Relaxed structures: Pnma LaLuO3(100) on R-3m NaLuS2(10-14)

2 cells of LaLuO3(100) on 3 of NaLuS2(10-14), with [010] along [20-2-1]; the film is strained by +0.3% and −4.6% in the plane and +1.9% along its normal. The learned potential PET-MAD placed the film on the substrate, for up to three pairs of terminations. DFT then relaxed up to 6 Å on each side of the interface, with the rest of the substrate held and the rest of the film rigid, and the same atoms of each slab alone.

The interface (28 La, 49 Lu, 21 Na, 84 O and 42 S atoms), relaxed in r2SCAN+rVV10:
224
Lattice="0 7.9165 0 -11.5945 0 0 0 0 53.76" pbc="T T F"
S -9.658 6.633 7.296
S -5.793 6.633 7.296
S -1.929 6.633 7.296
Na -11.59 4.527 7.412
Na -7.726 4.527 7.412
Na -3.861 4.527 7.412
S -9.66 2.329 7.524
S -5.795 2.329 7.524
S -1.93 2.329 7.524
Lu -11.592 0.44 7.624
Lu -7.728 0.44 7.624
Lu -3.863 0.44 7.624
S -11.593 0.579 10.193
S -7.728 0.579 10.193
S -3.864 0.579 10.193
Lu -9.661 2.466 10.196
Lu -5.797 2.466 10.196
Lu -1.932 2.466 10.196
Na -9.662 6.378 10.177
Na -5.797 6.378 10.177
Na -1.933 6.378 10.177
S -7.729 4.301 10.293
S -3.864 4.301 10.293
S 0 4.301 10.293
S -9.662 2.478 12.891
S -5.797 2.478 12.891
S -1.932 2.478 12.891
Na -7.73 0.369 12.979
Na -3.865 0.369 12.979
Na 0 0.369 12.979
Lu -7.73 4.328 12.979
Lu -3.865 4.328 12.979
Lu 0 4.328 12.979
S -9.662 6.177 13.068
S -5.797 6.177 13.068
S -1.932 6.177 13.068
Na -9.662 2.256 15.744
Na -5.797 2.256 15.744
Na -1.932 2.256 15.744
S -7.73 4.365 15.656
S -3.865 4.365 15.656
S 0 4.365 15.656
Lu -9.662 6.214 15.744
Lu -5.797 6.214 15.744
Lu -1.932 6.214 15.744
S -7.73 0.148 15.832
S -3.865 0.148 15.832
S 0 0.148 15.832
S -9.662 6.252 18.42
S -5.797 6.252 18.42
S -1.932 6.252 18.42
Lu -7.73 0.185 18.508
Lu -3.865 0.185 18.508
Lu 0 0.185 18.508
Na -7.73 4.143 18.508
Na -3.865 4.143 18.508
Na 0 4.143 18.508
S -9.662 2.034 18.597
S -5.797 2.034 18.597
S -1.932 2.034 18.597
S -7.729 0.225 21.132
S -3.844 0.213 21.214
S -0.015 0.209 21.215
Lu -9.712 2.058 21.242
Lu -5.751 2.051 21.243
S -7.73 3.925 21.192
Na -9.706 6.032 21.319
Na -5.755 6.033 21.251
Na -1.924 6.001 21.282
Lu -1.922 2.095 21.371
S -3.851 3.922 21.464
S -0.006 3.928 21.497
Lu -7.735 3.964 23.689
Na -7.726 7.866 23.817
S -9.53 2.069 23.863
S -5.919 2.085 23.884
S -1.923 2.074 24.064
S -5.876 5.772 24.096
Na -11.414 0.048 24.24
Na -4.041 0.036 24.193
Lu -11.433 3.825 24.329
Lu -4 3.856 24.255
S -9.55 5.733 24.278
S -1.915 5.575 25.063
O -4.594 3.774 26.264
O -4.776 0.182 26.443
O -10.847 3.726 26.369
O -10.751 0.212 26.519
O -7.952 2.016 26.914
La -5.71 5.986 27.064
La -11.489 6.007 27.225
Lu -8.806 0.138 27.408
O -2.239 2.001 27.377
Lu -8.83 3.877 27.376
Lu -2.958 0.045 27.491
La -5.741 1.999 27.518
Lu -2.864 3.992 27.491
O -9.162 5.958 27.628
La -0.034 1.947 27.756
O -3.594 5.963 27.899
O -6.934 4.375 28.441
O -6.932 7.524 28.494
O -1.152 7.475 28.65
O -1.136 4.502 28.674
O -9.76 0.474 29.233
O -9.794 3.513 29.175
O -3.963 0.471 29.294
O -3.975 3.54 29.26
O -6.509 2.005 30.018
La -8.522 5.969 30.027
O -0.619 2.003 30.176
La -2.833 5.968 30.169
Lu -11.55 0.01 30.443
Lu -5.781 0.056 30.373
Lu -11.551 3.998 30.428
Lu -5.78 3.956 30.354
La -2.888 2.015 30.719
O -10.778 5.963 30.655
O -5.164 5.962 30.686
La -8.709 2.01 30.763
O -7.56 4.398 31.555
O -1.696 4.457 31.634
O -7.554 7.521 31.569
O -1.693 7.465 31.64
O -10.439 0.477 32.265
O -4.641 0.477 32.265
O -10.438 3.535 32.264
O -4.641 3.535 32.264
O -7.927 2.005 33.124
O -2.13 2.005 33.124
La -5.798 5.964 33.104
La 0 5.964 33.104
Lu -8.639 0.026 33.437
Lu -2.841 0.026 33.437
Lu -8.638 3.985 33.438
Lu -2.841 3.985 33.438
La -11.478 2.006 33.766
La -5.681 2.006 33.766
O -9.351 5.964 33.753
O -3.554 5.964 33.753
O -6.836 4.436 34.607
O -1.039 4.436 34.607
O -6.832 7.496 34.604
O -1.034 7.496 34.604
O -9.732 0.476 35.303
O -3.935 0.476 35.303
O -9.734 3.535 35.302
O -3.937 3.535 35.302
La -8.579 5.964 36.142
La -2.781 5.964 36.142
O -6.448 2.007 36.156
O -0.651 2.007 36.156
Lu -11.536 0.027 36.47
Lu -5.738 0.027 36.47
Lu -11.536 3.987 36.469
Lu -5.739 3.987 36.469
La -8.695 2.006 36.802
La -2.898 2.006 36.802
O -10.822 5.965 36.788
O -5.024 5.965 36.788
O -7.538 4.437 37.645
O -1.741 4.437 37.645
O -7.541 7.493 37.643
O -1.744 7.493 37.643
O -10.439 0.477 38.334
O -4.641 0.477 38.334
O -10.438 3.535 38.333
O -4.641 3.535 38.333
O -7.927 2.005 39.194
O -2.13 2.005 39.194
La -5.798 5.964 39.174
La 0 5.964 39.174
Lu -8.639 0.026 39.507
Lu -2.841 0.026 39.507
Lu -8.638 3.985 39.507
Lu -2.841 3.985 39.507
La -11.478 2.006 39.836
La -5.681 2.006 39.836
O -9.351 5.964 39.823
O -3.554 5.964 39.823
O -6.836 4.436 40.677
O -1.039 4.436 40.677
O -6.832 7.496 40.673
O -1.034 7.496 40.673
O -9.732 0.476 41.373
O -3.935 0.476 41.373
O -9.734 3.535 41.371
O -3.937 3.535 41.371
La -8.574 5.964 42.168
La -2.777 5.964 42.168
O -6.432 2.007 42.271
O -0.634 2.007 42.271
Lu -11.505 0.02 42.569
Lu -5.708 0.02 42.569
Lu -11.506 3.994 42.569
Lu -5.708 3.994 42.569
La -8.732 2.006 42.924
La -2.935 2.006 42.924
O -10.787 5.965 42.898
O -4.989 5.965 42.898
O -7.554 4.432 43.677
O -1.757 4.432 43.677
O -7.555 7.496 43.675
O -1.758 7.496 43.675
O -10.325 0.508 44.379
O -4.528 0.508 44.379
O -10.326 3.504 44.38
O -4.528 3.504 44.38
O -8.078 2.006 45.367
O -2.281 2.006 45.367
La -11.476 5.964 45.385
La -5.679 5.964 45.385
Lu -8.48 4.099 45.525
Lu -2.683 4.099 45.525
Lu -8.481 7.83 45.524
Lu -2.683 7.83 45.524
La -5.798 2.006 45.848
La -0.001 2.006 45.848
O -9.316 5.964 46.04
O -3.519 5.964 46.04
O -6.568 4.127 46.463
O -0.77 4.127 46.463
O -6.568 7.799 46.461
O -0.771 7.799 46.461

The strained slab of Pnma LaLuO3(100) alone (28 La, 28 Lu and 84 O atoms), relaxed in r2SCAN+rVV10:
140
Lattice="0 7.9165 0 -11.5945 0 0 0 0 33.6" pbc="T T F"
O -10.713 0.17 6.846
O -4.915 0.17 6.846
O -10.713 3.851 6.846
O -4.915 3.851 6.846
O -7.993 2.011 7.249
O -2.196 2.011 7.249
La -11.489 5.969 7.472
La -5.692 5.969 7.472
Lu -8.809 0.143 7.764
Lu -3.012 0.142 7.764
Lu -8.81 3.879 7.764
Lu -3.013 3.879 7.764
O -9.136 5.969 7.847
O -3.339 5.969 7.848
La -5.822 2.011 7.912
La -0.024 2.011 7.912
O -6.971 4.445 8.915
O -1.174 4.445 8.915
O -6.971 7.493 8.915
O -1.174 7.493 8.915
O -9.747 0.473 9.591
O -3.95 0.473 9.591
O -9.747 3.548 9.591
O -3.95 3.548 9.591
O -6.481 2.01 10.405
O -0.683 2.01 10.405
La -8.541 5.968 10.365
La -2.744 5.969 10.365
Lu -11.569 0.041 10.714
Lu -5.772 0.041 10.714
Lu -11.569 3.98 10.714
Lu -5.772 3.98 10.714
O -10.852 5.969 10.942
O -5.055 5.969 10.942
La -8.701 2.01 11.094
La -2.904 2.01 11.094
O -7.518 4.452 11.93
O -1.721 4.453 11.93
O -7.519 7.484 11.93
O -1.722 7.485 11.93
O -10.445 0.482 12.587
O -4.648 0.482 12.587
O -10.444 3.539 12.586
O -4.647 3.539 12.586
O -7.934 2.01 13.446
O -2.136 2.01 13.446
La -5.804 5.968 13.426
La -0.007 5.968 13.426
Lu -8.645 0.031 13.759
Lu -2.848 0.031 13.759
Lu -8.645 3.989 13.76
Lu -2.847 3.989 13.76
La -11.484 2.01 14.088
La -5.687 2.01 14.088
O -9.357 5.968 14.075
O -3.56 5.968 14.075
O -6.842 4.44 14.929
O -1.045 4.44 14.929
O -6.838 7.5 14.926
O -1.041 7.5 14.926
O -9.739 0.481 15.625
O -3.941 0.481 15.625
O -9.74 3.539 15.624
O -3.943 3.539 15.624
O -6.455 2.011 16.478
O -0.657 2.011 16.478
La -8.585 5.969 16.464
La -2.788 5.969 16.464
Lu -11.542 0.031 16.792
Lu -5.745 0.031 16.792
Lu -11.542 3.992 16.791
Lu -5.745 3.992 16.791
La -8.702 2.01 17.124
La -2.904 2.01 17.124
O -10.828 5.969 17.11
O -5.031 5.969 17.11
O -7.545 4.442 17.967
O -1.747 4.442 17.967
O -7.547 7.498 17.965
O -1.75 7.498 17.965
O -10.445 0.482 18.656
O -4.648 0.482 18.656
O -10.444 3.539 18.655
O -4.647 3.539 18.655
O -7.934 2.01 19.516
O -2.136 2.01 19.516
La -5.804 5.968 19.496
La -0.007 5.968 19.496
Lu -8.645 0.031 19.829
Lu -2.848 0.031 19.829
Lu -8.645 3.989 19.829
Lu -2.847 3.989 19.829
O -9.357 5.968 20.145
O -3.56 5.968 20.145
La -11.484 2.01 20.158
La -5.687 2.01 20.158
O -6.842 4.44 20.999
O -1.045 4.44 20.999
O -6.838 7.5 20.995
O -1.041 7.5 20.995
O -9.739 0.481 21.695
O -3.941 0.481 21.695
O -9.74 3.539 21.694
O -3.943 3.539 21.694
La -8.581 5.969 22.49
La -2.784 5.969 22.49
O -6.438 2.012 22.593
O -0.641 2.012 22.593
Lu -11.511 0.025 22.891
Lu -5.714 0.025 22.891
Lu -11.512 3.999 22.891
Lu -5.715 3.999 22.891
La -8.739 2.01 23.246
La -2.941 2.01 23.246
O -10.793 5.97 23.22
O -4.996 5.97 23.22
O -7.56 4.436 23.999
O -1.763 4.436 23.999
O -7.562 7.501 23.997
O -1.764 7.501 23.997
O -10.332 0.512 24.701
O -4.534 0.512 24.701
O -10.332 3.508 24.702
O -4.535 3.508 24.702
O -8.085 2.011 25.689
O -2.287 2.011 25.689
La -11.483 5.969 25.707
La -5.685 5.969 25.707
Lu -8.487 4.103 25.848
Lu -2.69 4.103 25.848
Lu -8.487 7.835 25.846
Lu -2.69 7.835 25.846
La -5.805 2.011 26.17
La -0.007 2.011 26.17
O -9.323 5.968 26.362
O -3.526 5.968 26.362
O -6.574 4.131 26.785
O -0.777 4.131 26.785
O -6.575 7.804 26.783
O -0.777 7.804 26.783
